Relaxed structures from a DFT study of these cases:
- a 2-atom Ru cluster on monolayer 1T-PtSe2
- a single Ru adatom on monolayer 1T-PtSe2
- a 3-atom Ru cluster on monolayer 1T-PtSe2
- a 4-atom Ru cluster on monolayer 1T-PtSe2
- a 5-atom Ru cluster on monolayer 1T-PtSe2
- a 6-atom Ru cluster on monolayer 1T-PtSe2

They can include metastable forms and reference structures, such as a clean host or a free molecule. Learned potentials proposed many of the starting structures, and made any amorphous part.

A slab (Pt16RuSe32, net moment 2 μB), relaxed in r2SCAN+rVV10:
49
Lattice="14.7368 0 0 7.3684 12.7624 0 0 0 21.2" pbc="T T F"
Se 10.889 8.414 1.774
Se 9.169 5.286 1.934
Se 7.32 8.489 1.935
Se 3.681 2.114 2.023
Se 7.349 2.103 2.009
Se 11.058 2.121 2.005
Se 14.741 2.129 2.008
Se 5.481 5.292 1.983
Se 12.911 5.336 1.992
Se 16.566 5.321 2.023
Se 14.769 8.539 2.038
Se 18.39 8.504 2.01
Se 9.234 11.703 1.992
Se 12.938 11.712 2.038
Se 20.261 11.706 2.005
Se 16.579 11.699 2.069
Pt 12.738 9.481 3.114
Pt 11.005 6.377 3.249
Pt 9.183 9.533 3.25
Pt 1.841 3.19 3.34
Pt 5.518 3.182 3.337
Pt 9.205 3.192 3.308
Pt 12.899 3.203 3.322
Pt 7.339 6.364 3.267
Pt 18.409 6.379 3.337
Pt 5.525 9.567 3.309
Pt 7.381 12.759 3.322
Pt 7.387 0 3.405
Pt 11.069 0.009 3.356
Pt 14.743 6.402 3.354
Pt 16.589 9.588 3.405
Pt 11.074 12.758 3.353
Se 7.367 4.263 4.632
Se 11.045 4.281 4.624
Se 5.533 7.438 4.632
Se 9.181 7.427 4.577
Se 12.866 7.507 4.629
Se 7.388 10.616 4.625
Se 11.092 10.579 4.628
Se 1.842 1.057 4.665
Se 5.526 1.061 4.693
Se 9.247 1.111 4.687
Se 12.921 1.079 4.656
Se 3.683 4.253 4.669
Se 14.731 4.257 4.665
Se 16.577 7.446 4.693
Se 18.479 10.643 4.688
Se 15.073 10.829 5.001
Ru 13.153 9.719 5.696

A slab (Pt16RuSe32, net moment 2 μB), relaxed in r2SCAN+rVV10:
49
Lattice="14.7368 0 0 7.3684 12.7624 0 0 0 21.2" pbc="T T F"
Se 12.896 11.885 1.774
Se 3.675 2.176 1.931
Se 7.376 2.176 1.93
Se 11.06 2.124 2.004
Se 14.729 2.124 2.004
Se 9.225 5.347 2.007
Se 16.564 5.346 2.008
Se 5.526 5.367 1.978
Se 7.378 8.519 2.02
Se 11.071 8.469 2.049
Se 14.72 8.469 2.048
Se 18.411 8.518 2.021
Se 9.218 11.675 1.992
Se 16.573 11.675 1.994
Se 20.263 11.694 2.008
Se 12.895 5.319 2.075
Pt 12.895 9.761 3.126
Pt 3.705 0.042 3.247
Pt 7.349 0.042 3.248
Pt 1.845 3.193 3.307
Pt 5.526 3.222 3.263
Pt 9.207 3.194 3.305
Pt 7.372 6.393 3.331
Pt 18.417 6.392 3.332
Pt 5.526 9.574 3.339
Pt 7.377 12.753 3.322
Pt 18.413 12.753 3.323
Pt 12.895 3.171 3.356
Pt 11.061 6.365 3.41
Pt 14.728 6.365 3.411
Pt 9.224 9.556 3.353
Pt 16.565 9.556 3.355
Se 1.87 1.057 4.622
Se 5.527 1.098 4.574
Se 9.183 1.058 4.622
Se 3.694 4.251 4.626
Se 7.359 4.252 4.625
Se 11.112 10.633 4.638
Se 14.677 10.633 4.639
Se 12.895 1.035 4.657
Se 11.027 4.197 4.686
Se 14.761 4.198 4.686
Se 5.526 7.445 4.663
Se 9.207 7.445 4.691
Se 16.582 7.444 4.692
Se 7.373 10.638 4.662
Se 18.416 10.638 4.663
Se 12.894 7.057 5.008
Ru 12.894 9.279 5.7

A slab (Pt16RuSe32, net moment 2 μB), relaxed in PBEsol:
49
Lattice="14.8016 0 0 7.4008 12.8186 0 0 0 21.2933" pbc="T T F"
Se 12.951 11.965 1.799
Se 3.69 2.194 1.985
Se 7.411 2.194 1.985
Se 5.551 5.39 2.027
Se 9.263 11.724 2.048
Se 16.64 11.724 2.048
Se 11.107 2.131 2.059
Se 14.796 2.131 2.059
Se 12.951 5.343 2.111
Se 9.265 5.365 2.058
Se 16.638 5.365 2.058
Se 11.095 8.493 2.053
Se 14.807 8.493 2.053
Se 7.407 8.556 2.069
Se 18.496 8.556 2.069
Se 20.352 11.745 2.064
Pt 12.951 9.807 3.055
Pt 3.726 0.04 3.268
Pt 7.375 0.04 3.268
Pt 1.853 3.209 3.333
Pt 5.551 3.237 3.285
Pt 9.249 3.209 3.333
Pt 7.406 6.42 3.349
Pt 18.497 6.42 3.349
Pt 7.412 12.807 3.347
Pt 18.491 12.807 3.347
Pt 12.952 3.188 3.373
Pt 11.114 6.402 3.417
Pt 14.789 6.402 3.417
Pt 5.551 9.614 3.363
Pt 9.271 9.591 3.368
Pt 16.632 9.591 3.368
Se 12.951 1.042 4.647
Se 1.882 1.058 4.617
Se 5.551 1.102 4.568
Se 9.219 1.058 4.616
Se 3.711 4.273 4.619
Se 7.39 4.273 4.619
Se 11.201 10.645 4.608
Se 14.702 10.645 4.608
Se 11.086 4.228 4.678
Se 14.817 4.229 4.678
Se 5.551 7.474 4.653
Se 9.254 7.475 4.676
Se 16.649 7.475 4.676
Se 7.412 10.68 4.654
Se 18.491 10.68 4.654
Se 12.951 7.15 4.975
Ru 12.951 9.351 5.65

A slab (Pt16RuSe32, net moment 2 μB), relaxed in rev-vdW-DF2:
49
Lattice="14.8747 0 0 7.4374 12.8819 0 0 0 21.3984" pbc="T T F"
Se 13.015 12.014 1.784
Se 11.164 2.142 2.04
Se 14.867 2.142 2.04
Se 3.708 2.208 1.96
Se 7.448 2.208 1.96
Se 5.578 5.417 2.006
Se 9.313 5.394 2.041
Se 16.718 5.394 2.041
Se 9.308 11.777 2.03
Se 16.723 11.778 2.03
Se 20.453 11.804 2.044
Se 13.015 5.372 2.102
Se 11.158 8.542 2.057
Se 14.873 8.542 2.057
Se 7.446 8.599 2.053
Se 18.585 8.599 2.052
Pt 13.015 9.865 3.103
Pt 3.745 0.04 3.275
Pt 7.411 0.04 3.275
Pt 1.863 3.224 3.342
Pt 9.293 3.224 3.342
Pt 5.578 3.253 3.294
Pt 13.015 3.203 3.389
Pt 11.168 6.434 3.438
Pt 14.863 6.434 3.439
Pt 7.442 6.452 3.362
Pt 18.589 6.452 3.362
Pt 9.315 9.638 3.39
Pt 16.716 9.639 3.39
Pt 5.578 9.662 3.374
Pt 7.449 12.87 3.359
Pt 18.582 12.87 3.36
Se 5.578 1.107 4.607
Se 13.016 1.046 4.692
Se 1.894 1.063 4.657
Se 9.262 1.063 4.657
Se 11.136 4.244 4.722
Se 14.895 4.244 4.722
Se 3.729 4.293 4.66
Se 7.427 4.293 4.661
Se 5.578 7.512 4.697
Se 9.294 7.509 4.727
Se 16.736 7.509 4.727
Se 7.445 10.734 4.7
Se 11.243 10.707 4.68
Se 14.788 10.707 4.68
Se 18.585 10.734 4.7
Se 13.015 7.166 5.045
Ru 13.015 9.386 5.715

A slab (Pt16Ru2Se32, net moment 4 μB), relaxed in r2SCAN+rVV10:
50
Lattice="14.7368 0 0 7.3684 12.7624 0 0 0 21.2" pbc="T T F"
Se 3.609 2.084 1.927
Se 7.442 2.082 1.93
Se 5.524 5.404 1.93
Se 11.085 2.122 1.994
Se 14.704 2.116 1.997
Se 9.199 5.311 2.022
Se 12.895 5.319 2.026
Se 16.589 5.312 2.025
Se 7.38 8.538 1.994
Se 11.054 8.508 2.026
Se 14.735 8.507 2.021
Se 18.424 8.518 1.998
Se 9.185 11.676 1.997
Se 12.895 11.711 2.025
Se 16.589 11.696 1.999
Se 20.261 11.698 1.991
Pt 5.525 3.19 3.115
Pt 3.66 0.004 3.327
Pt 7.387 0.007 3.338
Pt 11.061 0.001 3.32
Pt 1.834 3.167 3.327
Pt 9.218 3.166 3.328
Pt 12.895 3.191 3.347
Pt 3.7 6.394 3.338
Pt 7.351 6.4 3.328
Pt 11.048 6.378 3.349
Pt 14.742 6.381 3.348
Pt 5.531 9.578 3.32
Pt 9.211 9.572 3.347
Pt 12.897 9.576 3.348
Pt 16.587 9.577 3.328
Pt 22.093 12.756 3.323
Se 7.319 4.226 4.644
Se 1.828 1.055 4.651
Se 5.526 1.119 4.658
Se 9.221 1.06 4.663
Se 12.894 1.057 4.661
Se 3.732 4.226 4.658
Se 11.045 4.247 4.67
Se 14.746 4.249 4.671
Se 9.201 7.442 4.67
Se 12.895 7.445 4.67
Se 16.587 7.449 4.67
Se 5.528 7.456 4.663
Se 7.362 10.638 4.66
Se 11.053 10.646 4.671
Se 14.744 10.64 4.67
Se 18.429 10.64 4.65
Ru 5.535 3.195 5.872
Ru 5.604 3.231 8.078

A slab (Pt16Ru2Se32, net moment 4 μB), relaxed in r2SCAN+rVV10:
50
Lattice="14.7368 0 0 7.3684 12.7624 0 0 0 21.2" pbc="T T F"
Se 16.579 11.632 1.803
Se 7.356 2.214 1.927
Se 11.065 2.214 1.927
Se 12.744 11.628 1.92
Se 20.413 11.627 1.921
Se 5.514 5.311 2.049
Se 12.906 5.311 2.049
Se 9.21 5.383 1.981
Se 7.377 8.503 2.008
Se 11.044 8.503 2.008
Se 14.702 8.494 2.014
Se 18.456 8.494 2.015
Se 9.21 11.7 2.033
Se 3.693 2.116 2.086
Se 14.729 2.116 2.086
Se 16.579 5.305 2.065
Pt 14.713 12.746 3.071
Pt 18.444 12.746 3.072
Pt 9.211 3.25 3.276
Pt 7.368 6.394 3.343
Pt 11.053 6.395 3.342
Pt 5.561 9.571 3.342
Pt 9.211 9.567 3.337
Pt 12.861 9.572 3.341
Pt 16.579 9.584 3.289
Pt 1.842 3.183 3.402
Pt 5.552 3.193 3.375
Pt 12.869 3.192 3.374
Pt 3.687 6.382 3.375
Pt 14.734 6.382 3.374
Pt 7.375 12.74 3.383
Pt 11.046 12.74 3.383
Se 9.211 1.065 4.5
Se 14.764 10.718 4.597
Se 18.394 10.718 4.598
Se 5.65 0.99 4.678
Se 12.772 0.991 4.679
Se 1.842 1.055 4.735
Se 3.698 4.25 4.714
Se 7.396 4.265 4.67
Se 11.026 4.266 4.669
Se 14.722 4.25 4.714
Se 9.21 7.449 4.669
Se 5.531 7.452 4.693
Se 12.889 7.452 4.692
Se 16.579 7.481 4.672
Se 7.381 10.616 4.689
Se 11.04 10.616 4.688
Ru 7.661 0.009 5.868
Ru 10.762 0.01 5.87

A slab (Pt16Ru2Se32, net moment 4 μB), relaxed in r2SCAN+rVV10:
50
Lattice="14.7368 0 0 7.3684 12.7624 0 0 0 21.2" pbc="T T F"
Se 12.822 5.276 1.93
Se 16.656 5.272 1.928
Se 14.736 8.597 1.928
Se 3.704 2.109 1.998
Se 7.367 2.126 1.99
Se 11.032 2.11 1.993
Se 14.739 2.139 2.025
Se 5.544 5.31 2
Se 9.185 5.309 1.993
Se 7.369 8.51 2.025
Se 11.064 8.504 2.025
Se 18.411 8.502 2.024
Se 9.209 11.698 2.027
Se 12.889 11.726 1.998
Se 16.581 11.718 1.999
Se 20.265 11.699 2.024
Pt 14.737 6.381 3.113
Pt 3.686 0.001 3.344
Pt 7.367 0.01 3.323
Pt 11.049 0.002 3.338
Pt 14.737 0.005 3.349
Pt 1.866 3.195 3.331
Pt 5.535 3.184 3.323
Pt 9.202 3.186 3.319
Pt 12.875 3.197 3.33
Pt 3.692 6.358 3.333
Pt 7.368 6.378 3.339
Pt 11.048 6.361 3.331
Pt 9.215 9.569 3.349
Pt 12.91 9.59 3.33
Pt 16.563 9.589 3.332
Pt 20.259 9.57 3.347
Se 16.525 7.414 4.643
Se 1.845 1.073 4.672
Se 5.532 1.067 4.661
Se 9.206 1.068 4.657
Se 12.89 1.073 4.668
Se 3.697 4.247 4.66
Se 7.37 4.248 4.657
Se 11.04 4.247 4.656
Se 14.737 4.312 4.653
Se 5.521 7.439 4.671
Se 9.216 7.436 4.668
Se 12.945 7.416 4.652
Se 7.367 10.635 4.67
Se 11.062 10.633 4.672
Se 14.737 10.649 4.66
Se 18.413 10.634 4.67
Ru 14.744 6.385 5.871
Ru 14.816 6.418 8.085

A slab (Pt16Ru2Se32, net moment 2 μB), relaxed in r2SCAN+rVV10:
50
Lattice="14.7368 0 0 7.3684 12.7624 0 0 0 21.2" pbc="T T F"
Se 3.933 2.025 1.713
Se 9.389 11.547 1.744
Se 12.691 5.642 1.79
Se 11.042 8.512 1.933
Se 13.016 11.669 1.882
Se 7.509 2.117 1.96
Se 16.511 5.18 2.019
Se 5.518 5.324 1.962
Se 7.325 8.506 2.005
Se 14.773 8.453 1.955
Se 18.412 8.484 2.005
Se 16.704 11.706 2.033
Se 14.817 2.022 2.115
Se 9.171 5.333 2.052
Se 20.283 11.753 2.145
Se 11.146 2.214 2.196
Pt 12.994 3.583 2.908
Pt 11.153 12.705 3.09
Pt 2.047 2.995 3.171
Pt 5.576 3.162 3.219
Pt 12.922 9.566 3.232
Pt 7.583 12.596 3.22
Pt 14.625 6.291 3.278
Pt 18.375 6.322 3.289
Pt 7.313 6.39 3.346
Pt 16.587 9.537 3.326
Pt 9.204 9.568 3.269
Pt 14.803 12.751 3.28
Pt 9.213 3.231 3.424
Pt 10.96 6.468 3.37
Pt 20.238 9.558 3.358
Pt 11.123 0.068 3.517
Se 5.536 1.032 4.524
Se 11.079 10.652 4.533
Ru 14.543 2.171 4.558
Se 3.72 4.161 4.56
Se 5.447 7.411 4.644
Se 16.506 7.354 4.603
Se 12.855 7.49 4.619
Se 14.736 10.622 4.608
Se 1.932 0.972 4.706
Se 9.175 1.086 4.718
Se 7.285 4.251 4.66
Se 9.115 7.519 4.7
Se 7.393 10.588 4.656
Se 18.396 10.59 4.707
Se 10.595 4.568 5.033
Se 14.573 4.507 5.185
Se 12.595 0.981 5.367
Ru 12.545 3.362 5.645

A slab (Pt16Ru2Se32), relaxed in PBEsol:
50
Lattice="14.8016 0 0 7.4008 12.8186 0 0 0 21.2933" pbc="T T F"
Se 12.785 11.672 1.833
Se 20.519 11.671 1.833
Se 16.652 11.716 1.95
Se 9.251 5.308 2.037
Se 7.403 8.502 1.952
Se 11.098 8.503 1.951
Se 14.814 8.529 2.044
Se 18.49 8.529 2.044
Se 9.251 11.744 1.968
Se 3.729 2.135 2.111
Se 14.773 2.134 2.111
Se 7.451 2.186 2.131
Se 11.051 2.186 2.13
Se 5.533 5.305 2.09
Se 12.969 5.305 2.089
Se 16.652 5.315 2.099
Pt 14.673 12.73 3.098
Pt 18.631 12.73 3.097
Pt 9.251 9.592 3.236
Pt 7.396 6.414 3.316
Pt 11.106 6.415 3.315
Pt 5.587 9.608 3.263
Pt 12.915 9.608 3.262
Pt 16.652 9.616 3.344
Pt 7.416 12.773 3.314
Pt 11.086 12.773 3.314
Pt 1.85 3.184 3.396
Pt 5.573 3.199 3.43
Pt 12.929 3.199 3.429
Pt 3.699 6.403 3.371
Pt 14.803 6.403 3.371
Pt 9.251 3.239 3.505
Se 5.562 7.509 4.62
Se 9.251 7.496 4.58
Se 12.94 7.509 4.62
Se 7.425 10.637 4.568
Se 11.078 10.637 4.568
Se 14.826 10.773 4.562
Se 18.478 10.773 4.562
Se 1.85 1.018 4.656
Se 5.652 0.967 4.654
Se 12.85 0.967 4.653
Se 3.691 4.271 4.695
Se 14.81 4.271 4.694
Se 7.362 4.355 4.717
Se 11.14 4.355 4.716
Se 16.652 7.477 4.667
Se 9.251 1.641 5.365
Ru 7.698 0.06 5.7
Ru 10.805 0.06 5.7

A slab (Pt16Ru2Se32), relaxed in rev-vdW-DF2:
50
Lattice="14.8747 0 0 7.4374 12.8819 0 0 0 21.3984" pbc="T T F"
Se 14.83 8.536 1.947
Se 18.638 8.536 1.947
Se 7.439 8.575 1.918
Se 11.154 8.575 1.918
Se 12.907 11.763 1.861
Se 16.735 11.776 1.936
Se 20.56 11.764 1.864
Se 5.579 5.293 2.041
Se 9.297 5.326 1.99
Se 13.015 5.292 2.042
Se 16.734 5.32 2.024
Se 9.296 11.828 1.979
Se 3.761 2.135 2.071
Se 14.833 2.135 2.072
Se 7.541 2.164 2.204
Se 11.052 2.163 2.205
Pt 16.734 9.605 3.249
Pt 14.837 12.77 3.226
Pt 18.63 12.77 3.23
Pt 3.725 6.41 3.327
Pt 7.431 6.448 3.296
Pt 11.162 6.448 3.296
Pt 14.868 6.41 3.327
Pt 5.611 9.645 3.265
Pt 9.297 9.65 3.254
Pt 12.982 9.645 3.264
Pt 7.429 12.848 3.337
Pt 11.165 12.848 3.335
Pt 1.859 3.191 3.371
Pt 5.604 3.203 3.441
Pt 12.99 3.202 3.441
Pt 9.297 3.319 3.577
Se 5.583 7.527 4.624
Se 9.297 7.53 4.597
Se 13.011 7.527 4.624
Se 16.734 7.503 4.617
Se 7.452 10.693 4.621
Se 11.142 10.693 4.62
Se 14.896 10.695 4.612
Se 18.571 10.694 4.613
Se 1.86 1.031 4.689
Se 5.67 0.979 4.718
Se 12.925 0.979 4.718
Se 3.701 4.285 4.704
Se 14.893 4.285 4.704
Se 7.371 4.42 4.762
Se 11.222 4.42 4.762
Ru 8.121 0.041 5.657
Ru 10.465 0.037 5.66
Se 9.296 2.076 5.882

A slab (Pt16Ru2Se32, net moment 3.5 μB), relaxed in PBEsol:
50
Lattice="14.8016 0 0 7.4008 12.8186 0 0 0 21.2933" pbc="T T F"
Se 3.72 2.116 2.036
Se 7.4 2.136 2.021
Se 11.08 2.116 2.033
Se 5.576 5.334 2.035
Se 9.222 5.333 2.033
Se 12.878 5.298 1.976
Se 16.726 5.299 1.976
Se 14.803 8.632 1.976
Se 12.943 11.777 2.036
Se 16.658 11.776 2.035
Se 14.803 2.154 2.076
Se 11.117 8.538 2.076
Se 18.488 8.538 2.075
Se 7.401 8.551 2.073
Se 9.247 11.748 2.074
Se 20.357 11.748 2.073
Pt 14.804 6.411 3.128
Pt 7.401 0.007 3.329
Pt 1.879 3.214 3.347
Pt 5.556 3.201 3.329
Pt 9.245 3.201 3.328
Pt 12.922 3.213 3.346
Pt 3.709 6.38 3.347
Pt 11.094 6.38 3.346
Pt 12.974 9.635 3.347
Pt 16.631 9.636 3.347
Pt 3.701 0.001 3.357
Pt 11.099 0.001 3.354
Pt 14.802 0.007 3.368
Pt 7.401 6.407 3.355
Pt 9.257 9.61 3.368
Pt 20.347 9.611 3.368
Se 5.56 1.074 4.636
Se 9.242 1.073 4.634
Se 3.72 4.262 4.645
Se 7.401 4.262 4.635
Se 11.081 4.261 4.641
Se 14.798 4.337 4.648
Se 13.006 7.442 4.647
Se 16.598 7.447 4.645
Se 14.802 10.705 4.644
Se 1.857 1.08 4.655
Se 12.943 1.079 4.654
Se 5.545 7.466 4.655
Se 9.257 7.465 4.654
Se 7.401 10.682 4.657
Se 11.114 10.682 4.655
Se 18.49 10.683 4.655
Ru 14.804 6.411 5.876
Ru 14.862 6.439 8.051

A slab (Pt16Ru2Se32, net moment 3.5 μB), relaxed in rev-vdW-DF2:
50
Lattice="14.8747 0 0 7.4374 12.8819 0 0 0 21.3984" pbc="T T F"
Se 3.739 2.126 2.017
Se 7.437 2.147 2.002
Se 11.133 2.126 2.014
Se 12.948 5.328 1.97
Se 16.803 5.329 1.97
Se 5.604 5.36 2.016
Se 9.267 5.358 2.014
Se 14.876 8.667 1.97
Se 13.008 11.836 2.017
Se 16.741 11.835 2.016
Se 14.876 2.165 2.059
Se 7.438 8.593 2.055
Se 11.172 8.579 2.059
Se 18.579 8.579 2.059
Se 9.293 11.806 2.056
Se 20.457 11.806 2.055
Pt 14.877 6.442 3.165
Pt 7.437 0.007 3.342
Pt 5.584 3.217 3.342
Pt 9.29 3.217 3.341
Pt 3.72 0.001 3.371
Pt 11.154 0.001 3.368
Pt 14.875 0.007 3.381
Pt 1.89 3.229 3.363
Pt 12.986 3.228 3.363
Pt 3.728 6.411 3.363
Pt 7.437 6.439 3.368
Pt 11.148 6.411 3.363
Pt 9.303 9.658 3.382
Pt 13.038 9.683 3.363
Pt 16.713 9.685 3.363
Pt 20.447 9.658 3.381
Se 1.867 1.084 4.701
Se 5.588 1.079 4.68
Se 9.287 1.079 4.679
Se 13.007 1.083 4.7
Se 3.74 4.282 4.691
Se 7.437 4.283 4.679
Se 11.135 4.282 4.689
Se 14.872 4.343 4.712
Se 5.574 7.503 4.701
Se 9.301 7.502 4.7
Se 13.057 7.487 4.712
Se 16.693 7.491 4.709
Se 7.438 10.735 4.703
Se 11.169 10.736 4.701
Se 18.581 10.737 4.701
Se 14.875 10.759 4.691
Ru 14.877 6.442 5.938
Ru 14.928 6.467 8.133

A slab (Pt16Ru3Se32, net moment 2 μB), relaxed in r2SCAN+rVV10:
51
Lattice="14.7368 0 0 7.3684 12.7624 0 0 0 21.2" pbc="T T F"
Se 14.501 8.363 1.768
Se 9.167 5.36 1.949
Se 10.979 8.483 1.918
Se 3.694 2.133 2.031
Se 11.047 2.128 2.018
Se 14.746 2.128 2.031
Se 5.527 5.301 2.022
Se 12.882 5.289 1.978
Se 16.583 5.332 2.017
Se 7.366 8.487 1.982
Se 18.461 8.529 2.003
Se 9.215 11.713 2.014
Se 12.923 11.715 2.007
Se 16.604 11.729 2.008
Se 20.282 11.707 2.043
Se 7.382 2.111 2.055
Pt 16.431 9.479 3.052
Pt 12.838 9.521 3.236
Pt 1.851 3.205 3.349
Pt 9.213 3.214 3.333
Pt 12.897 3.196 3.341
Pt 7.361 6.382 3.33
Pt 11.026 6.373 3.272
Pt 14.691 6.381 3.294
Pt 18.43 6.401 3.344
Pt 9.206 9.565 3.309
Pt 11.068 12.761 3.341
Pt 0.021 0.01 3.364
Pt 11.078 0.013 3.376
Pt 5.534 3.189 3.363
Pt 5.562 9.57 3.371
Pt 14.76 12.752 3.374
Se 11.048 4.281 4.64
Se 9.215 7.442 4.629
Se 12.852 7.438 4.595
Se 16.566 7.534 4.613
Se 14.723 10.547 4.606
Se 11.063 10.612 4.631
Se 9.247 1.036 4.739
Se 1.868 1.073 4.674
Se 5.53 1.057 4.692
Se 12.926 1.089 4.706
Se 3.688 4.271 4.675
Se 7.382 4.267 4.672
Se 14.741 4.273 4.67
Se 5.528 7.444 4.681
Se 7.42 10.641 4.693
Se 18.665 10.772 4.822
Ru 16.748 9.855 5.697
Ru 16.628 12.157 6.622
Ru 18.566 11.16 7.128

A slab (Pt16Ru3Se32, net moment 4 μB), relaxed in r2SCAN+rVV10:
51
Lattice="14.7368 0 0 7.3684 12.7624 0 0 0 21.2" pbc="T T F"
Se 16.295 5.161 1.752
Se 18.544 8.537 1.834
Se 12.741 5.25 1.914
Se 14.652 8.477 1.882
Se 16.574 11.833 1.929
Se 11.013 2.133 1.98
Se 14.729 2.102 2.018
Se 5.668 5.336 2.027
Se 9.171 5.317 2.034
Se 20.265 11.694 2.026
Se 7.347 2.111 2.069
Se 3.695 2.164 2.07
Se 7.418 8.491 2.101
Se 11.049 8.529 2.061
Se 9.232 11.707 2.073
Se 12.918 11.704 2.08
Pt 18.313 6.322 2.908
Pt 16.612 9.581 3.064
Pt 14.595 6.311 3.189
Pt 11.041 0.018 3.331
Pt 9.198 3.189 3.349
Pt 12.85 3.165 3.3
Pt 16.527 3.216 3.325
Pt 11.02 6.373 3.339
Pt 0.003 0.001 3.373
Pt 3.703 0.023 3.393
Pt 7.394 0.005 3.394
Pt 5.552 3.227 3.395
Pt 5.56 9.543 3.374
Pt 12.92 9.549 3.364
Pt 9.241 9.588 3.415
Pt 7.402 6.394 3.46
Se 16.538 7.329 4.315
Se 14.666 4.258 4.611
Se 3.681 4.448 4.591
Se 12.893 7.411 4.647
Se 18.402 10.573 4.609
Se 1.847 1.099 4.702
Se 5.538 1.075 4.733
Se 9.234 1.073 4.693
Se 12.88 1.064 4.672
Se 7.389 4.246 4.736
Se 11.041 4.245 4.653
Se 14.882 10.525 4.663
Se 7.384 10.656 4.724
Se 11.106 10.652 4.719
Se 9.271 7.468 4.762
Se 5.792 7.601 4.976
Ru 18.43 6.785 5.639
Ru 16.922 9.096 5.795
Ru 17.511 7.75 7.587

A slab (Pt16Ru3Se32, net moment 4 μB), relaxed in r2SCAN+rVV10:
51
Lattice="14.7368 0 0 7.3684 12.7624 0 0 0 21.2" pbc="T T F"
Se 3.69 2.35 1.774
Se 16.576 5.345 1.944
Se 5.546 5.409 1.896
Se 18.483 8.53 1.937
Se 7.361 2.139 1.968
Se 11.052 2.113 2.004
Se 14.743 2.103 1.993
Se 9.223 5.318 2.001
Se 12.887 5.316 2.004
Se 7.388 8.545 2.013
Se 14.777 8.514 1.982
Se 12.857 11.697 2.019
Se 16.553 11.683 2.038
Se 20.269 11.704 2.027
Se 11.003 8.495 2.061
Se 9.239 11.623 2.097
Pt 3.694 0.187 3.142
Pt 5.522 3.273 3.225
Pt 7.342 0 3.323
Pt 9.201 3.182 3.314
Pt 12.902 3.177 3.321
Pt 16.602 3.236 3.256
Pt 7.368 6.391 3.297
Pt 14.759 6.38 3.308
Pt 18.432 6.411 3.255
Pt 5.534 9.578 3.331
Pt 12.859 9.577 3.314
Pt 16.598 9.558 3.331
Pt 18.413 12.755 3.34
Pt 11.037 6.351 3.362
Pt 7.375 12.744 3.36
Pt 9.209 9.52 3.472
Se 1.873 1.087 4.629
Se 5.489 1.125 4.612
Se 9.189 1.062 4.649
Se 14.758 4.245 4.632
Se 3.697 4.294 4.575
Se 7.347 4.262 4.615
Se 5.52 7.438 4.621
Se 16.601 7.435 4.627
Se 12.892 1.064 4.659
Se 11.05 4.211 4.658
Se 9.183 7.348 4.721
Se 12.929 7.361 4.69
Se 7.351 10.64 4.723
Se 18.425 10.624 4.665
Se 14.703 10.62 4.756
Se 11.025 10.277 5.089
Ru 11.116 12.483 5.75
Ru 12.984 9.426 6.115
Ru 13.134 11.735 6.624

A slab (Pt16Ru3Se32, net moment 4 μB), relaxed in r2SCAN+rVV10:
51
Lattice="14.7368 0 0 7.3684 12.7624 0 0 0 21.2" pbc="T T F"
Se 12.957 5.354 1.821
Se 14.878 2.032 1.941
Se 7.279 2.076 1.931
Se 10.991 2.065 1.906
Se 9.126 5.295 1.906
Se 11.041 8.678 1.941
Se 3.697 2.106 1.979
Se 5.531 5.34 2.043
Se 16.61 5.297 2.018
Se 14.735 8.545 2.017
Se 12.882 11.721 1.979
Se 16.601 11.692 2.043
Se 7.388 8.511 2.108
Se 18.442 8.521 2.071
Se 9.183 11.683 2.075
Se 20.275 11.714 2.108
Pt 12.915 3.185 3.088
Pt 11.057 6.401 3.087
Pt 9.127 3.142 3.229
Pt 3.683 -0.001 3.335
Pt 1.87 3.163 3.337
Pt 5.508 3.179 3.315
Pt 14.734 6.38 3.298
Pt 12.885 9.61 3.337
Pt 14.717 12.753 3.315
Pt 0.02 0.012 3.419
Pt 11.037 0.026 3.381
Pt 3.69 6.38 3.373
Pt 7.383 6.354 3.381
Pt 5.537 9.578 3.421
Pt 9.231 9.583 3.418
Pt 16.581 9.578 3.373
Se 10.986 4.216 4.418
Se 5.522 1.061 4.643
Se 9.167 1.083 4.648
Se 7.364 4.207 4.648
Se 14.696 4.245 4.628
Se 12.866 7.414 4.628
Se 1.876 1.071 4.701
Se 12.884 1.232 4.686
Se 3.689 4.243 4.682
Se 5.541 7.428 4.722
Se 9.351 7.352 4.686
Se 16.556 7.432 4.673
Se 14.73 10.645 4.682
Se 11.076 10.661 4.701
Se 18.414 10.656 4.722
Se 7.372 10.638 4.769
Ru 12.695 3.629 5.854
Ru 11.332 5.989 5.853
Ru 11.777 4.673 7.747

A slab (Pt16Ru3Se32, net moment 4 μB), relaxed in r2SCAN+rVV10:
51
Lattice="14.7368 0 0 7.3684 12.7624 0 0 0 21.2" pbc="T T F"
Se 16.364 5.183 1.782
Se 18.526 8.552 1.822
Se 12.757 5.259 1.914
Se 14.652 8.485 1.882
Se 16.572 11.852 1.932
Se 11.016 2.135 1.98
Se 14.732 2.101 2.019
Se 5.677 5.297 2.002
Se 9.177 5.315 2.025
Se 20.26 11.7 2.029
Se 7.345 2.112 2.071
Se 3.699 2.152 2.078
Se 7.406 8.483 2.09
Se 11.045 8.529 2.058
Se 9.229 11.702 2.075
Se 12.915 11.704 2.089
Pt 18.348 6.338 2.937
Pt 16.599 9.591 3.068
Pt 14.621 6.317 3.189
Pt 11.04 0.027 3.336
Pt 9.198 3.189 3.349
Pt 12.856 3.172 3.298
Pt 16.539 3.216 3.33
Pt 11.022 6.372 3.334
Pt 0 0 3.373
Pt 3.699 0.015 3.401
Pt 7.391 0.007 3.404
Pt 5.55 3.217 3.403
Pt 7.395 6.377 3.44
Pt 5.545 9.546 3.365
Pt 12.915 9.546 3.365
Pt 9.23 9.579 3.41
Se 16.553 7.352 4.311
Se 14.677 4.264 4.613
Se 3.68 4.45 4.604
Se 12.903 7.402 4.64
Se 18.396 10.587 4.62
Se 1.841 1.099 4.702
Se 5.532 1.07 4.745
Se 9.232 1.079 4.698
Se 12.883 1.07 4.675
Se 7.39 4.243 4.733
Se 11.045 4.246 4.65
Se 9.256 7.454 4.747
Se 14.879 10.528 4.662
Se 7.369 10.649 4.714
Se 11.094 10.639 4.721
Se 5.738 7.568 4.94
Ru 18.391 6.796 5.688
Ru 16.92 9.101 5.811
Ru 17.481 7.782 7.627
